Relaxed structures: SrSn2

In SrSn2, one Sn atom in 18 was replaced by Zn, As or Bi. All runs used one cell of 27 atoms, in which the atoms and the lattice relaxed.

SrSn2 (P-3m1), relaxed in r2SCAN:
{"group": "P-3m1", "cell": {"a": 4.582, "c": 5.461}, "sites": [["Sn", "2d", "1/3", "2/3", 0.6129], ["Sr", "1a", 0, 0, 0]]}

SrSn2 (P-3m1), relaxed in HSE06:
{"group": "P-3m1", "cell": {"a": 4.563, "c": 5.503}, "sites": [["Sn", "2d", "1/3", "2/3", 0.6111], ["Sr", "1a", 0, 0, 0]]}

Zn substituting for Sn in SrSn2 (P-3m1), 1 in 18, relaxed in r2SCAN:
{"group": "R3m", "cell": {"a": 13.752, "c": 16.142}, "sites": [["Sn", "3a", 0, 0, 0.3179], ["Sn", "3a", 0, 0, 0.9834], ["Sn", "9b", 0.1084, 0.2167, 0.5855], ["Sn", "9b", 0.1093, 0.2187, 0.903], ["Sn", "9b", 0.1101, 0.2202, 0.2402], ["Sn", "18c", 0.0005, 0.3376, 0.6477], ["Sr", "9b", 0.2203, 0.4406, 0.4398], ["Sr", "9b", 0.2213, 0.1106, 0.4492], ["Sr", "9b", 0.2215, 0.4431, 0.7774], ["Zn", "3a", 0, 0, 0.6276]]}

Zn substituting for Sn in SrSn2 (P-3m1), 1 in 18, relaxed in PBEsol:
{"group": "R3m", "cell": {"a": 13.683, "c": 15.704}, "sites": [["Sn", "3a", 0, 0, 0.318], ["Sn", "3a", 0, 0, 0.984], ["Sn", "9b", 0.1083, 0.2165, 0.5842], ["Sn", "9b", 0.1098, 0.2195, 0.9023], ["Sn", "9b", 0.1103, 0.2207, 0.2389], ["Sn", "18c", 0.0003, 0.3371, 0.6489], ["Sr", "9b", 0.2207, 0.1104, 0.4485], ["Sr", "9b", 0.2211, 0.4422, 0.4402], ["Sr", "9b", 0.2216, 0.4432, 0.7771], ["Zn", "3a", 0, 0, 0.6304]]}

Zn substituting for Sn in SrSn2 (P-3m1), 1 in 18, relaxed in HSE06:
{"group": "R3m", "cell": {"a": 13.702, "c": 16.266}, "sites": [["Sn", "3a", 0, 0, 0.3163], ["Sn", "3a", 0, 0, 0.6529], ["Sn", "9b", 0.1088, 0.2177, 0.9195], ["Sn", "9b", 0.109, 0.2181, 0.236], ["Sn", "9b", 0.1093, 0.2186, 0.5739], ["Sn", "18c", 0.0001, 0.3379, 0.9801], ["Sr", "9b", 0.2193, 0.4386, 0.7732], ["Sr", "9b", 0.2213, 0.4426, 0.1098], ["Sr", "9b", 0.2222, 0.4444, 0.4504], ["Zn", "3a", 0, 0, 0.9618]]}

Zn substituting for Sn in SrSn2 (P-3m1), 1 in 18, relaxed in r2SCAN0:
{"group": "R3m", "cell": {"a": 13.637, "c": 16.25}, "sites": [["Sn", "3a", 0, 0, 0.3154], ["Sn", "3a", 0, 0, 0.6518], ["Sn", "9b", 0.1087, 0.2174, 0.9195], ["Sn", "9b", 0.1095, 0.2189, 0.2367], ["Sn", "9b", 0.1096, 0.2192, 0.5743], ["Sn", "18c", 0.0001, 0.3374, 0.9801], ["Sr", "9b", 0.2196, 0.4391, 0.7737], ["Sr", "9b", 0.2215, 0.4431, 0.1099], ["Sr", "9b", 0.2222, 0.4444, 0.45], ["Zn", "3a", 0, 0, 0.9601]]}

As substituting for Sn in SrSn2 (P-3m1), 1 in 18, relaxed in r2SCAN:
{"group": "R3m", "cell": {"a": 13.743, "c": 16.267}, "sites": [["As", "3a", 0, 0, 0.6454], ["Sn", "3a", 0, 0, 0.3168], ["Sn", "3a", 0, 0, 0.9816], ["Sn", "9b", 0.1094, 0.2189, 0.5768], ["Sn", "9b", 0.1108, 0.5554, 0.9082], ["Sn", "9b", 0.111, 0.222, 0.9062], ["Sn", "18c", 0.0011, 0.3337, 0.6493], ["Sr", "9b", 0.216, 0.108, 0.7728], ["Sr", "9b", 0.2214, 0.1107, 0.1119], ["Sr", "9b", 0.2217, 0.4434, 0.1109]]}

As substituting for Sn in SrSn2 (P-3m1), 1 in 18, relaxed in PBEsol:
{"group": "R3m", "cell": {"a": 13.686, "c": 15.808}, "sites": [["As", "3a", 0, 0, 0.9815], ["Sn", "3a", 0, 0, 0.3163], ["Sn", "3a", 0, 0, 0.6503], ["Sn", "9b", 0.1076, 0.2152, 0.9083], ["Sn", "9b", 0.1103, 0.5551, 0.2405], ["Sn", "9b", 0.1107, 0.5553, 0.9067], ["Sn", "18c", 0.0013, 0.3319, 0.9832], ["Sr", "9b", 0.2163, 0.1081, 0.1082], ["Sr", "9b", 0.2211, 0.4421, 0.4417], ["Sr", "9b", 0.2214, 0.1107, 0.4454]]}

Bi substituting for Sn in SrSn2 (P-3m1), 1 in 18, relaxed in r2SCAN:
{"group": "R3m", "cell": {"a": 13.854, "c": 16.285}, "sites": [["Bi", "3a", 0, 0, 0.9609], ["Sn", "3a", 0, 0, 0.3138], ["Sn", "3a", 0, 0, 0.653], ["Sn", "9b", 0.0885, 0.5443, 0.5752], ["Sn", "9b", 0.1099, 0.2198, 0.2363], ["Sn", "9b", 0.1104, 0.2208, 0.5765], ["Sn", "18c", 0.0003, 0.3409, 0.9846], ["Sr", "9b", 0.2183, 0.1092, 0.787], ["Sr", "9b", 0.2186, 0.1093, 0.1009], ["Sr", "9b", 0.2208, 0.1104, 0.4456]]}

Bi substituting for Sn in SrSn2 (P-3m1), 1 in 18, relaxed in PBEsol:
{"group": "R3m", "cell": {"a": 13.785, "c": 15.831}, "sites": [["Bi", "3a", 0, 0, 0.9598], ["Sn", "3a", 0, 0, 0.3136], ["Sn", "3a", 0, 0, 0.6528], ["Sn", "9b", 0.0876, 0.5438, 0.5748], ["Sn", "9b", 0.1102, 0.2203, 0.235], ["Sn", "9b", 0.1108, 0.2216, 0.5755], ["Sn", "18c", 0.0079, 0.3335, 0.3197], ["Sr", "9b", 0.2168, 0.1084, 0.7873], ["Sr", "9b", 0.2172, 0.1086, 0.1005], ["Sr", "9b", 0.22, 0.11, 0.4454]]}

Bi substituting for Sn in SrSn2 (P-3m1), 1 in 18, relaxed in HSE06:
{"group": "R3m", "cell": {"a": 13.78, "c": 16.421}, "sites": [["Bi", "3a", 0, 0, 0.9548], ["Sn", "3a", 0, 0, 0.3126], ["Sn", "3a", 0, 0, 0.655], ["Sn", "9b", 0.083, 0.5415, 0.5779], ["Sn", "9b", 0.1092, 0.2184, 0.234], ["Sn", "9b", 0.1099, 0.2198, 0.5782], ["Sn", "18c", 0.0002, 0.3449, 0.9848], ["Sr", "9b", 0.2165, 0.1083, 0.791], ["Sr", "9b", 0.2183, 0.1092, 0.0963], ["Sr", "9b", 0.2209, 0.1105, 0.4456]]}
